Relaxed point defects in SiTe2 (I-42d)

Each is one defect in a periodic cell, named by the atoms that it adds and removes. Nearby atoms may have rearranged, and its site needn't be the most stable one. Unless it was free, the lattice is the bulk crystal's, which may come from another functional.

Sb in place of one Te atom (SbSi16Te31, charge +1), relaxed in r2SCAN+rVV10:
48
Lattice="-12.6793 0 0 0 -12.6793 0 -6.3397 -6.3397 9.9062" pbc="T T T"
Si -6.303 -6.304 0.01
Si -6.542 -12.573 0.171
Te -1.376 -8.044 1.151
Te -11.135 -4.731 1.212
Te -4.793 -4.698 1.224
Te -1.564 -1.553 1.184
Te -4.891 -11.039 1.252
Te -7.846 -7.843 1.297
Te -7.95 -1.65 1.321
Sb -10.797 -11.653 1.409
Si -12.405 -9.605 2.293
Si -12.753 -3.194 2.397
Si -6.309 -9.398 2.542
Si -6.339 -3.185 2.509
Te -14.116 -11.017 3.598
Te -14.292 -4.736 3.648
Te -11.245 -14.307 3.738
Te -4.733 -14.336 3.722
Te -11.067 -7.978 3.674
Te -4.623 -7.93 3.698
Te -7.982 -4.672 3.732
Te -7.848 -10.925 3.828
Si -15.674 -9.463 4.884
Si -15.84 -3.211 4.948
Si -9.541 -15.783 4.951
Si -9.54 -9.453 5.009
Te -4.514 -11.138 6.035
Te -4.777 -4.765 6.125
Te -14.246 -14.406 6.234
Te -7.994 -14.21 6.151
Te -11.06 -11.068 6.215
Te -14.242 -7.815 6.198
Te -11.102 -4.674 6.204
Te -8.082 -7.877 6.299
Si -15.742 -12.717 7.376
Si -9.509 -12.643 7.432
Si -16.014 -6.428 7.362
Si -9.593 -6.237 7.482
Te -17.555 -8.073 8.434
Te -17.413 -14.173 8.586
Te -14.232 -11.159 8.645
Te -7.881 -17.49 8.688
Te -11.05 -14.18 8.706
Te -7.898 -11.147 8.671
Te -11.301 -7.671 8.703
Te -14.859 -17.488 9.055
Si -6.282 -6.462 9.781
Si -18.976 -12.672 9.869

Sb in place of one Te atom (SbSi16Te31, atomic moments summing to 0.5 μB), relaxed in r2SCAN+rVV10:
48
Lattice="-12.6793 0 0 0 -12.6793 0 -6.3397 -6.3397 9.9062" pbc="T T T"
Si -6.391 -12.647 0.038
Te -1.465 -7.965 1.202
Te -7.857 -7.905 1.248
Te -11.159 -4.748 1.215
Te -4.822 -4.734 1.242
Te -1.555 -1.594 1.183
Te -4.842 -11.086 1.266
Te -7.887 -1.595 1.264
Sb -10.982 -11.299 1.371
Si -12.584 -9.544 2.428
Si -12.719 -3.173 2.43
Si -6.334 -9.471 2.507
Si -6.356 -3.173 2.5
Te -11.157 -14.31 3.702
Te -4.746 -14.33 3.719
Te -14.239 -11.032 3.659
Te -4.721 -7.961 3.726
Te -11.109 -7.948 3.733
Te -14.26 -4.717 3.696
Te -7.958 -4.694 3.723
Te -7.899 -10.989 3.773
Si -9.538 -15.823 4.942
Si -15.799 -9.503 4.927
Si -15.836 -3.186 4.943
Si -9.53 -9.463 4.97
Te -4.641 -11.116 6.149
Te -14.296 -14.286 6.169
Te -8.003 -14.244 6.167
Te -11.046 -11.086 6.18
Te -14.297 -7.908 6.184
Te -8.018 -7.91 6.246
Te -4.696 -4.758 6.185
Te -11.056 -4.729 6.204
Si -15.816 -12.703 7.412
Si -9.519 -12.664 7.424
Si -15.883 -6.384 7.42
Si -9.527 -6.293 7.464
Te -17.439 -14.22 8.625
Te -17.497 -7.93 8.564
Te -14.376 -17.495 8.729
Te -7.913 -17.47 8.693
Te -11.081 -14.2 8.678
Te -14.262 -11.156 8.662
Te -7.917 -11.15 8.653
Te -11.145 -7.815 8.676
Si -12.669 -12.667 9.905
Si -6.328 -12.682 9.875
Si -18.991 -6.358 9.885

Sb in place of one Te atom (SbSi32Te63, charge -1), relaxed in r2SCAN+rVV10:
96
Lattice="0 -12.6793 -9.9062 -12.6793 0 -9.9062 12.6793 0 -9.9062" pbc="T T T"
Te -1.576 -11.02 -26.034
Si -3.165 -9.536 -24.778
Te -4.696 -11.099 -23.511
Te 1.655 -11.1 -23.537
Te -1.654 -7.931 -23.537
Si 3.173 -12.678 -22.293
Si -3.173 -6.354 -22.29
Te -7.895 -11.169 -21.076
Te -1.578 -11.158 -21.054
Te 1.583 -7.86 -21.057
Te -1.592 -4.827 -21.051
Te 4.753 -11.156 -21.044
Te -4.766 -7.869 -21.048
Si -6.344 -6.345 -19.798
Si 0.004 -6.34 -19.806
Si -12.596 -12.635 -19.737
Sb -10.986 -11.084 -18.585
Te -4.803 -11.091 -18.574
Te 1.531 -11.091 -18.577
Te 7.874 -11.094 -18.576
Te -7.867 -7.932 -18.561
Te -1.523 -7.934 -18.578
Te 4.819 -7.928 -18.585
Te -4.812 -4.751 -18.579
Te 1.524 -4.761 -18.563
Te -1.523 -1.624 -18.639
Si -12.604 -9.562 -17.402
Si -0.007 -3.146 -17.352
Si -6.322 -9.504 -17.324
Si 0.004 -9.512 -17.333
Si 6.34 -9.514 -17.34
Si -6.331 -3.171 -17.328
Te -7.895 -11.017 -16.069
Te -1.578 -11.038 -16.094
Te 4.748 -11.034 -16.105
Te -11.128 -7.984 -16.052
Te -4.726 -7.973 -16.103
Te 1.594 -7.991 -16.101
Te 7.903 -7.999 -16.076
Te -7.923 -4.694 -16.101
Te -1.561 -4.688 -16.088
Te 4.749 -4.681 -16.103
Te -4.737 -1.65 -16.101
Te 1.605 -1.612 -16.147
Si -9.514 -9.49 -14.863
Si -3.16 -9.509 -14.853
Si -9.495 -3.164 -14.854
Si -3.156 -3.176 -14.858
Si 3.142 -3.162 -14.874
Si 3.175 -9.511 -14.848
Te -4.69 -11.093 -13.631
Te 1.654 -11.091 -13.612
Te -7.97 -7.936 -13.603
Te -1.635 -7.931 -13.611
Te 4.684 -7.901 -13.622
Te -11.012 -4.755 -13.619
Te -4.681 -4.757 -13.618
Te 1.636 -4.753 -13.62
Te 7.987 -4.755 -13.62
Te -7.971 -1.563 -13.644
Te -1.639 -1.577 -13.631
Te 4.684 -1.598 -13.626
Si -3.162 -12.656 -12.359
Si -9.495 -6.345 -12.381
Si -3.152 -6.338 -12.377
Si 3.142 -6.343 -12.362
Si -9.513 -0.018 -12.372
Si -3.167 -0.006 -12.381
Te -1.547 -4.83 -11.157
Te -11.125 -1.531 -11.189
Te 7.901 -1.514 -11.165
Te -1.562 -11.176 -11.109
Te -4.741 -7.862 -11.143
Te 1.617 -7.902 -11.087
Te -7.921 -4.814 -11.137
Te 4.754 -4.824 -11.142
Te -4.736 -1.536 -11.131
Te 1.592 -1.52 -11.139
Si -0.002 -6.373 -9.881
Si -6.33 -6.34 -9.908
Si -6.326 -0.003 -9.906
Si 0.004 -0.001 -9.902
Si 6.34 0.001 -9.898
Te -4.81 -4.755 -8.664
Te 1.525 -4.744 -8.684
Te -7.872 -1.573 -8.67
Te -1.523 -1.58 -8.662
Te 4.817 -1.582 -8.651
Te -1.526 -7.881 -8.589
Si -6.343 -3.162 -7.438
Si 0.004 -3.174 -7.43
Te -1.595 -4.686 -6.192
Te -4.761 -1.639 -6.191
Te 1.586 -1.65 -6.186
Si -3.171 -3.156 -4.946
Te -1.654 -1.575 -3.705
